Relaxed structures: Pnnm RuAs2(010) on R3c LiTaO3(11-20)

5 cells of RuAs2(010) on 2 of LiTaO3(11-20), with [100] along [1-10-1]; the film is strained by +4.6% and −4.3% in the plane and +0.1% along its normal. The learned potential PET-MAD placed the film on the substrate, for up to three pairs of terminations. DFT then relaxed up to 6 Å on each side of the interface, with the rest of the substrate held and the rest of the film rigid, and the same atoms of each slab alone.

The interface (80 As, 32 Li, 96 O, 40 Ru and 32 Ta atoms), relaxed in r2SCAN+rVV10:
280
Lattice="5.4536 0 0 1.3209 14.8923 0 0 0 60.48" pbc="T T F"
O 1.728 5.272 7.777
O 2.389 12.718 7.777
O 1.399 1.202 8.268
O 2.059 8.648 8.268
O 5.033 3.453 8.491
O 5.693 10.9 8.491
Ta 5.878 5.208 8.948
Ta 6.539 12.654 8.948
O 5.327 7.134 9.084
O 5.987 14.58 9.084
Li 2.701 0.148 9.187
Ta 5.378 1.623 9.155
Li 3.122 3.708 9.226
Li 3.362 7.594 9.187
Ta 6.039 9.069 9.155
Li 3.783 11.155 9.226
O 3.399 1.908 10.077
O 4.06 9.354 10.077
O 1.566 4.666 10.32
O 2.227 12.112 10.32
O 4.299 4.86 10.633
O 4.96 12.306 10.633
O 0.656 1.926 10.845
O 1.317 9.373 10.845
O 2.744 7.153 11.082
O 3.405 14.599 11.082
Ta 2.565 1.626 11.739
Li 5.759 3.82 11.702
Ta 2.895 5.355 11.745
Ta 3.225 9.072 11.739
Li 6.42 11.267 11.702
Ta 3.555 12.801 11.745
Li 0.15 0.046 11.922
Li 0.81 7.492 11.922
O 2.548 3.41 12.392
O 3.208 10.857 12.392
O 4.054 0.999 12.74
O 1.032 5.703 12.683
O 4.714 8.446 12.74
O 1.692 13.149 12.683
O 1.311 1.03 13.306
O 1.972 8.476 13.306
O 3.772 5.703 13.396
O 4.432 13.149 13.396
O 5.239 3.431 13.662
O 5.899 10.877 13.662
Li 2.76 0.021 14.316
Ta 5.257 1.629 14.316
Li 3.09 3.744 14.316
Ta 5.587 5.352 14.316
Li 3.421 7.467 14.316
Ta 5.917 9.075 14.316
Li 3.751 11.191 14.316
Ta 6.247 12.798 14.316
O 5.569 7.154 14.969
O 6.229 14.6 14.969
O 3.444 1.983 15.224
O 4.104 9.429 15.224
O 1.66 4.754 15.31
O 2.32 12.2 15.31
O 4.387 4.754 15.878
O 5.047 12.2 15.878
O 0.717 1.983 15.963
O 1.378 9.429 15.963
O 2.842 7.154 16.219
O 3.502 14.6 16.219
Li 0.033 0.021 16.872
Ta 2.53 1.629 16.872
Li 0.363 3.744 16.872
Ta 2.86 5.352 16.872
Li 0.694 7.467 16.872
Ta 3.19 9.075 16.872
Li 1.024 11.191 16.872
Ta 3.521 12.798 16.872
O 2.512 3.431 17.525
O 3.172 10.877 17.525
O 1.047 5.706 17.78
O 1.708 13.152 17.78
O 4.056 1.031 17.866
O 4.717 8.477 17.866
O 1.33 1.031 18.434
O 1.99 8.477 18.434
O 3.774 5.706 18.52
O 4.435 13.152 18.52
O 5.239 3.431 18.775
O 5.899 10.877 18.775
Li 2.76 0.021 19.428
Ta 5.257 1.629 19.428
Li 3.09 3.744 19.428
Ta 5.587 5.352 19.428
Li 3.421 7.467 19.428
Ta 5.917 9.075 19.428
Li 3.751 11.191 19.428
Ta 6.247 12.798 19.428
O 5.569 7.154 20.082
O 6.229 14.6 20.082
O 3.444 1.983 20.337
O 4.104 9.429 20.337
O 1.66 4.754 20.423
O 2.32 12.2 20.423
O 4.387 4.754 20.99
O 5.047 12.2 20.99
O 0.717 1.983 21.076
O 1.378 9.429 21.076
O 2.842 7.154 21.331
O 3.502 14.6 21.331
Li 0.033 0.021 21.985
Ta 2.53 1.629 21.985
Li 0.363 3.744 21.985
Ta 2.86 5.352 21.985
Li 0.694 7.467 21.985
Ta 3.19 9.075 21.985
Li 1.024 11.191 21.985
Ta 3.521 12.798 21.985
O 2.512 3.431 22.638
O 3.172 10.877 22.638
O 1.033 5.681 22.897
O 1.734 13.181 22.92
O 4.014 1.008 23.008
O 4.739 8.511 22.963
O 2.006 8.443 23.546
O 1.287 1.042 23.575
O 3.751 5.753 23.607
O 4.451 13.142 23.615
O 5.233 3.406 23.863
O 5.997 10.882 23.905
Ta 5.21 1.636 24.542
Ta 5.555 5.36 24.536
Ta 5.961 9.087 24.54
Li 4.034 14.874 24.537
Li 2.998 3.801 24.561
Li 3.42 7.482 24.576
Li 3.743 11.207 24.595
Ta 6.283 12.837 24.565
O 5.543 7.149 25.204
O 6.126 14.615 25.243
O 4.128 9.38 25.409
O 3.307 2.035 25.468
O 1.534 4.784 25.63
O 2.251 12.299 25.74
O 4.218 4.664 25.917
O 5.035 12.139 25.981
O 1.426 9.401 26.205
O 0.5 1.977 26.264
O 3.492 14.644 26.463
O 2.733 7.125 26.637
Li 0.998 11.139 26.91
Ta 2.361 1.618 27.042
Li 0.705 7.63 27.033
Li 5.481 3.718 27.09
Ta 3.379 9.058 27.145
Ta 2.897 5.29 27.164
Ta 3.74 12.805 27.199
Li 4.756 0.027 27.331
O 3.717 10.846 27.701
O 1.875 3.543 27.884
O 4.667 8.264 28.15
O 3.765 1.528 28.212
O 4.197 5.212 28.414
O 4.938 13.502 28.378
As 1.008 0.438 29.419
As 1.529 6.324 29.43
As 1.827 9.316 29.445
As 2.073 12.39 29.437
As 1.143 3.388 29.769
Ru 4.671 1.739 30.259
Ru 5.097 5.199 30.297
Ru 5.398 8.042 30.25
Ru 5.66 10.939 30.29
Ru 5.813 13.826 30.322
As 2.796 0.505 31.097
As 3.206 3.526 31.062
As 3.331 6.504 31.09
As 3.677 9.464 31.082
As 3.932 12.426 31.106
As 5.614 1.952 32.476
As 0.477 5.037 32.507
As 0.754 7.985 32.48
As 1.027 10.951 32.493
As 1.252 13.912 32.511
Ru 1.858 0.455 33.337
Ru 2.119 3.439 33.305
Ru 2.41 6.449 33.339
Ru 2.685 9.419 33.327
Ru 2.934 12.378 33.33
As 4.054 4.874 34.15
As 4.337 7.857 34.146
As 3.775 1.891 34.154
As 4.585 10.832 34.151
As 4.848 13.81 34.164
As 0.946 0.423 35.589
As 1.21 3.401 35.589
As 1.474 6.38 35.589
As 1.739 9.358 35.589
As 2.003 12.337 35.589
Ru 4.73 1.949 36.419
Ru 4.995 4.928 36.419
Ru 5.259 7.906 36.419
Ru 5.523 10.884 36.419
Ru 5.787 13.863 36.419
As 2.8 0.505 37.247
As 3.064 3.484 37.247
As 3.328 6.462 37.247
As 3.593 9.441 37.247
As 3.857 12.419 37.247
As 0.208 1.994 38.688
As 0.472 4.972 38.688
As 0.736 7.95 38.688
As 1 10.929 38.688
As 1.264 13.908 38.688
Ru 1.872 0.456 39.517
Ru 2.136 3.434 39.517
Ru 2.401 6.413 39.517
Ru 2.665 9.391 39.517
Ru 2.929 12.37 39.517
As 3.807 1.905 40.346
As 4.071 4.883 40.346
As 4.335 7.862 40.346
As 4.6 10.84 40.346
As 4.864 13.819 40.346
As 0.946 0.423 41.787
As 1.21 3.401 41.787
As 1.474 6.38 41.787
As 1.739 9.358 41.787
As 2.003 12.337 41.787
Ru 4.73 1.949 42.617
Ru 4.995 4.928 42.617
Ru 5.259 7.906 42.617
Ru 5.523 10.884 42.617
Ru 5.787 13.863 42.617
As 2.8 0.505 43.446
As 3.064 3.484 43.446
As 3.328 6.462 43.446
As 3.593 9.441 43.446
As 3.857 12.419 43.446
As 0.208 1.994 44.887
As 0.472 4.972 44.887
As 0.736 7.95 44.887
As 1 10.929 44.887
As 1.264 13.908 44.887
Ru 1.872 0.456 45.716
Ru 2.136 3.434 45.716
Ru 2.401 6.413 45.716
Ru 2.665 9.391 45.716
Ru 2.929 12.37 45.716
As 3.807 1.905 46.545
As 4.071 4.883 46.545
As 4.335 7.862 46.545
As 4.6 10.84 46.545
As 4.864 13.819 46.545
As 0.93 0.401 47.971
As 1.194 3.38 47.971
As 1.458 6.358 47.971
As 1.723 9.336 47.971
As 1.987 12.315 47.971
Ru 4.743 1.953 48.803
Ru 5.007 4.932 48.803
Ru 5.271 7.91 48.803
Ru 5.535 10.889 48.803
Ru 5.8 13.867 48.803
As 2.81 0.517 49.614
As 3.074 3.496 49.614
As 3.338 6.474 49.614
As 3.603 9.453 49.614
As 3.867 12.431 49.614
As 0.235 1.992 51.081
As 0.5 4.971 51.081
As 0.764 7.949 51.081
As 1.028 10.928 51.081
As 1.292 13.906 51.081
Ru 1.955 0.474 51.798
Ru 2.219 3.453 51.798
Ru 2.483 6.431 51.798
Ru 2.747 9.41 51.798
Ru 3.011 12.388 51.798
As 3.821 1.841 52.74
As 4.085 4.819 52.74
As 4.349 7.798 52.74
As 4.613 10.776 52.74
As 4.877 13.755 52.74

The strained slab of Pnnm RuAs2(010) alone (80 As and 40 Ru atoms), relaxed in r2SCAN+rVV10:
120
Lattice="5.4536 0 0 1.3209 14.8923 0 0 0 38.4" pbc="T T F"
As 0.894 0.329 7.483
As 1.158 3.308 7.483
As 1.422 6.286 7.483
As 1.686 9.264 7.483
As 1.951 12.243 7.483
Ru 4.775 1.961 8.488
Ru 5.039 4.939 8.488
Ru 5.303 7.918 8.488
Ru 5.567 10.896 8.488
Ru 5.832 13.875 8.488
As 2.758 0.496 9.159
As 3.022 3.474 9.159
As 3.286 6.453 9.159
As 3.55 9.431 9.159
As 3.814 12.41 9.159
As 5.63 2.002 10.638
As 5.894 4.98 10.638
As 6.159 7.958 10.638
As 6.423 10.937 10.638
As 6.687 13.915 10.638
Ru 1.84 0.454 11.459
Ru 2.104 3.433 11.459
Ru 2.369 6.411 11.459
Ru 2.633 9.39 11.459
Ru 2.897 12.368 11.459
As 3.748 1.874 12.284
As 4.012 4.852 12.284
As 4.277 7.831 12.284
As 4.541 10.809 12.284
As 4.805 13.787 12.284
As 0.915 0.406 13.721
As 1.18 3.384 13.721
As 1.444 6.363 13.721
As 1.708 9.341 13.721
As 1.972 12.32 13.721
Ru 4.7 1.932 14.551
Ru 4.964 4.91 14.551
Ru 5.228 7.889 14.551
Ru 5.492 10.867 14.551
Ru 5.756 13.846 14.551
As 2.77 0.488 15.379
As 3.034 3.467 15.379
As 3.298 6.445 15.379
As 3.562 9.423 15.379
As 3.826 12.402 15.379
As 0.177 1.977 16.82
As 0.441 4.955 16.82
As 0.705 7.934 16.82
As 0.97 10.912 16.82
As 1.234 13.89 16.82
Ru 1.842 0.439 17.65
Ru 2.106 3.417 17.65
Ru 2.37 6.396 17.65
Ru 2.634 9.374 17.65
Ru 2.898 12.353 17.65
As 3.776 1.888 18.479
As 4.041 4.867 18.479
As 4.305 7.845 18.479
As 4.569 10.823 18.479
As 4.833 13.802 18.479
As 0.915 0.406 19.92
As 1.18 3.384 19.92
As 1.444 6.363 19.92
As 1.708 9.341 19.92
As 1.972 12.32 19.92
Ru 4.7 1.932 20.75
Ru 4.964 4.91 20.75
Ru 5.228 7.889 20.75
Ru 5.492 10.867 20.75
Ru 5.756 13.846 20.75
As 2.77 0.488 21.578
As 3.034 3.467 21.578
As 3.298 6.445 21.578
As 3.562 9.423 21.578
As 3.826 12.402 21.578
As 0.177 1.977 23.019
As 0.441 4.955 23.019
As 0.705 7.934 23.019
As 0.97 10.912 23.019
As 1.234 13.89 23.019
Ru 1.842 0.439 23.849
Ru 2.106 3.417 23.849
Ru 2.37 6.396 23.849
Ru 2.634 9.374 23.849
Ru 2.898 12.353 23.849
As 3.776 1.888 24.678
As 4.041 4.867 24.678
As 4.305 7.845 24.678
As 4.569 10.823 24.678
As 4.833 13.802 24.678
As 0.899 0.384 26.104
As 1.163 3.363 26.104
As 1.428 6.341 26.104
As 1.692 9.319 26.104
As 1.956 12.298 26.104
Ru 4.712 1.936 26.935
Ru 4.976 4.915 26.935
Ru 5.241 7.893 26.935
Ru 5.505 10.872 26.935
Ru 5.769 13.85 26.935
As 2.779 0.5 27.747
As 3.044 3.479 27.747
As 3.308 6.457 27.747
As 3.572 9.436 27.747
As 3.836 12.414 27.747
As 0.205 1.975 29.213
As 0.469 4.954 29.213
As 0.733 7.932 29.213
As 0.997 10.911 29.213
As 1.261 13.889 29.213
Ru 1.924 0.457 29.931
Ru 2.188 3.436 29.931
Ru 2.453 6.414 29.931
Ru 2.717 9.393 29.931
Ru 2.981 12.371 29.931
As 3.79 1.824 30.872
As 4.054 4.802 30.872
As 4.318 7.781 30.872
As 4.582 10.759 30.872
As 4.847 13.738 30.872

The interface (80 As, 32 Li, 96 O, 40 Ru and 32 Ta atoms), relaxed in r2SCAN+rVV10:
280
Lattice="5.4536 0 0 1.3209 14.8923 0 0 0 57.6" pbc="T T F"
O 1.459 1.001 6.519
O 2.119 8.447 6.519
O 3.684 5.318 6.626
O 4.344 12.764 6.626
O 5.576 3.393 6.752
O 6.237 10.839 6.752
Li 2.628 3.689 7.225
Li 3.29 7.171 7.208
Li 3.289 11.135 7.225
Li 3.951 14.617 7.208
Ta 5.497 1.573 7.433
Ta 6.157 9.019 7.433
Ta 5.247 5.171 7.537
Ta 5.908 12.617 7.537
O 5.441 7.133 7.579
O 6.102 14.579 7.579
O 3.502 2.045 8.287
O 4.163 9.491 8.287
O 1.659 4.832 8.462
O 2.32 12.278 8.462
O 0.751 1.888 9.12
O 1.412 9.334 9.12
O 4.472 4.71 9.168
O 5.132 12.156 9.168
O 2.903 7.15 9.33
O 3.564 14.597 9.33
Ta 2.657 1.63 9.911
Ta 3.317 9.076 9.911
Ta 2.766 5.359 9.991
Ta 3.427 12.805 9.991
Li 0.175 0.107 10.144
Li 0.433 3.647 10.075
Li 0.836 7.553 10.144
Li 1.094 11.093 10.075
O 2.503 3.407 10.627
O 3.163 10.853 10.627
O 1.067 5.752 10.932
O 1.728 13.198 10.932
O 4.098 1.019 10.969
O 4.759 8.465 10.969
O 1.323 1.058 11.551
O 3.78 5.685 11.647
O 1.984 8.505 11.551
O 4.44 13.132 11.647
O 5.239 3.431 11.911
O 5.899 10.877 11.911
Li 2.76 0.021 12.564
Ta 5.257 1.629 12.564
Li 3.09 3.744 12.564
Ta 5.587 5.352 12.564
Li 3.421 7.467 12.564
Ta 5.917 9.075 12.564
Li 3.751 11.191 12.564
Ta 6.247 12.798 12.564
O 5.569 7.154 13.217
O 6.229 14.6 13.217
O 3.444 1.983 13.473
O 4.104 9.429 13.473
O 1.66 4.754 13.558
O 2.32 12.2 13.558
O 4.387 4.754 14.126
O 5.047 12.2 14.126
O 0.717 1.983 14.212
O 1.378 9.429 14.212
O 2.842 7.154 14.467
O 3.502 14.6 14.467
Li 0.033 0.021 15.12
Ta 2.53 1.629 15.12
Li 0.363 3.744 15.12
Ta 2.86 5.352 15.12
Li 0.694 7.467 15.12
Ta 3.19 9.075 15.12
Li 1.024 11.191 15.12
Ta 3.521 12.798 15.12
O 2.512 3.431 15.774
O 3.172 10.877 15.774
O 1.047 5.706 16.029
O 1.708 13.152 16.029
O 4.056 1.031 16.115
O 4.717 8.477 16.115
O 1.33 1.031 16.682
O 1.99 8.477 16.682
O 3.774 5.706 16.768
O 4.435 13.152 16.768
O 5.239 3.431 17.023
O 5.899 10.877 17.023
Li 2.76 0.021 17.677
Ta 5.257 1.629 17.677
Li 3.09 3.744 17.677
Ta 5.587 5.352 17.677
Li 3.421 7.467 17.677
Ta 5.917 9.075 17.677
Li 3.751 11.191 17.677
Ta 6.247 12.798 17.677
O 5.569 7.154 18.33
O 6.229 14.6 18.33
O 3.444 1.983 18.585
O 4.104 9.429 18.585
O 1.66 4.754 18.671
O 2.32 12.2 18.671
O 4.387 4.754 19.239
O 5.047 12.2 19.239
O 0.717 1.983 19.324
O 1.378 9.429 19.324
O 2.842 7.154 19.58
O 3.502 14.6 19.58
Li 0.033 0.021 20.233
Ta 2.53 1.629 20.233
Li 0.363 3.744 20.233
Ta 2.86 5.352 20.233
Li 0.694 7.467 20.233
Ta 3.19 9.075 20.233
Li 1.024 11.191 20.233
Ta 3.521 12.798 20.233
O 2.512 3.431 20.887
O 3.172 10.877 20.887
O 4.085 1.058 21.22
O 1.078 5.724 21.175
O 4.747 8.483 21.177
O 1.72 13.144 21.169
O 1.354 1.017 21.813
O 2.007 8.457 21.827
O 3.81 5.653 21.868
O 4.449 13.12 21.865
O 5.923 10.873 22.144
O 5.38 3.439 22.24
Ta 5.896 9.05 22.714
Li 3.777 11.324 22.724
Li 4.077 14.796 22.723
Ta 5.28 1.606 22.769
Li 3.132 3.958 22.856
Ta 5.668 5.367 22.88
Li 3.31 7.207 22.94
Ta 6.222 12.783 22.855
O 5.47 7.213 23.448
O 6.168 14.616 23.425
O 3.428 2.099 23.574
O 4.012 9.573 23.555
O 2.39 12.289 23.722
O 1.778 5.047 23.871
O 4.482 4.868 24.438
O 5.082 12.231 24.417
O 1.23 9.379 24.454
O 0.591 1.821 24.55
O 3.583 14.602 24.578
O 2.916 7.348 25.025
Ta 2.501 1.629 25.087
Ta 3.102 9.265 25.111
Li 0.78 7.259 25.349
Li 5.229 0.016 25.407
Ta 3.331 12.813 25.389
Li 0.501 3.997 25.526
Li 6.062 10.911 25.514
Ta 3.004 5.312 25.727
O 2.351 3.374 25.802
O 2.621 11.004 25.951
O 3.792 1.021 26.331
O 4.628 9.362 26.26
O 1.365 5.706 26.484
O 2.144 13.658 26.504
As 4.935 12.659 27.692
As 4.307 4.023 27.763
As 4.44 6.651 27.76
As 4.822 9.642 28.059
As 4.185 0.873 28.153
Ru 1.402 13.824 28.535
Ru 1.18 11.049 28.624
Ru 0.505 2.48 28.66
Ru 0.769 5.298 28.697
Ru 0.983 8.12 28.718
As 1.98 0.664 29.35
As 2.463 3.712 29.388
As 3.181 12.562 29.407
As 2.689 6.601 29.467
As 2.8 9.546 29.47
As 6.068 14.027 30.792
As 5.071 2.196 30.852
As 5.343 5.153 30.877
As 5.571 8.084 30.908
As 5.814 11.089 30.86
Ru 3.099 0.715 31.621
Ru 3.401 3.722 31.661
Ru 3.647 6.68 31.692
Ru 3.9 9.648 31.651
Ru 4.145 12.633 31.654
As 1.483 2.281 32.5
As 1.735 5.245 32.522
As 1.993 8.224 32.526
As 2.253 11.208 32.499
As 2.493 14.192 32.468
As 4.028 0.767 33.927
As 4.292 3.746 33.927
As 4.556 6.724 33.927
As 4.82 9.703 33.927
As 5.084 12.681 33.927
Ru 0.508 2.22 34.757
Ru 0.772 5.198 34.757
Ru 1.036 8.176 34.757
Ru 1.3 11.155 34.757
Ru 1.564 14.133 34.757
As 2.174 0.685 35.585
As 2.438 3.663 35.585
As 2.702 6.642 35.585
As 2.966 9.62 35.585
As 3.23 12.599 35.585
As 5.03 2.175 37.026
As 5.295 5.153 37.026
As 5.559 8.132 37.026
As 5.823 11.11 37.026
As 6.087 14.089 37.026
Ru 3.101 0.734 37.855
Ru 3.365 3.713 37.855
Ru 3.63 6.691 37.855
Ru 3.894 9.669 37.855
Ru 4.158 12.648 37.855
As 1.431 2.263 38.684
As 1.695 5.242 38.684
As 1.959 8.22 38.684
As 2.223 11.199 38.684
As 2.488 14.177 38.684
As 4.028 0.767 40.126
As 4.292 3.746 40.126
As 4.556 6.724 40.126
As 4.82 9.703 40.126
As 5.084 12.681 40.126
Ru 0.508 2.22 40.956
Ru 0.772 5.198 40.956
Ru 1.036 8.176 40.956
Ru 1.3 11.155 40.956
Ru 1.564 14.133 40.956
As 2.174 0.685 41.784
As 2.438 3.663 41.784
As 2.702 6.642 41.784
As 2.966 9.62 41.784
As 3.23 12.599 41.784
As 5.03 2.175 43.225
As 5.295 5.153 43.225
As 5.559 8.132 43.225
As 5.823 11.11 43.225
As 6.087 14.089 43.225
Ru 3.101 0.734 44.054
Ru 3.365 3.713 44.054
Ru 3.63 6.691 44.054
Ru 3.894 9.669 44.054
Ru 4.158 12.648 44.054
As 1.431 2.263 44.883
As 1.695 5.242 44.883
As 1.959 8.22 44.883
As 2.223 11.199 44.883
As 2.488 14.177 44.883
As 4.044 0.789 46.31
As 4.308 3.767 46.31
As 4.572 6.746 46.31
As 4.836 9.724 46.31
As 5.101 12.703 46.31
Ru 0.495 2.215 47.141
Ru 0.759 5.194 47.141
Ru 1.023 8.172 47.141
Ru 1.288 11.15 47.141
Ru 1.552 14.129 47.141
As 2.164 0.673 47.952
As 2.428 3.651 47.952
As 2.692 6.63 47.952
As 2.956 9.608 47.952
As 3.221 12.587 47.952
As 5.003 2.176 49.419
As 5.267 5.155 49.419
As 5.531 8.133 49.419
As 5.795 11.112 49.419
As 6.059 14.09 49.419
Ru 3.019 0.716 50.137
Ru 3.283 3.694 50.137
Ru 3.547 6.673 50.137
Ru 3.812 9.651 50.137
Ru 4.076 12.63 50.137
As 1.417 2.328 51.078
As 1.681 5.306 51.078
As 1.946 8.285 51.078
As 2.21 11.263 51.078
As 2.474 14.242 51.078
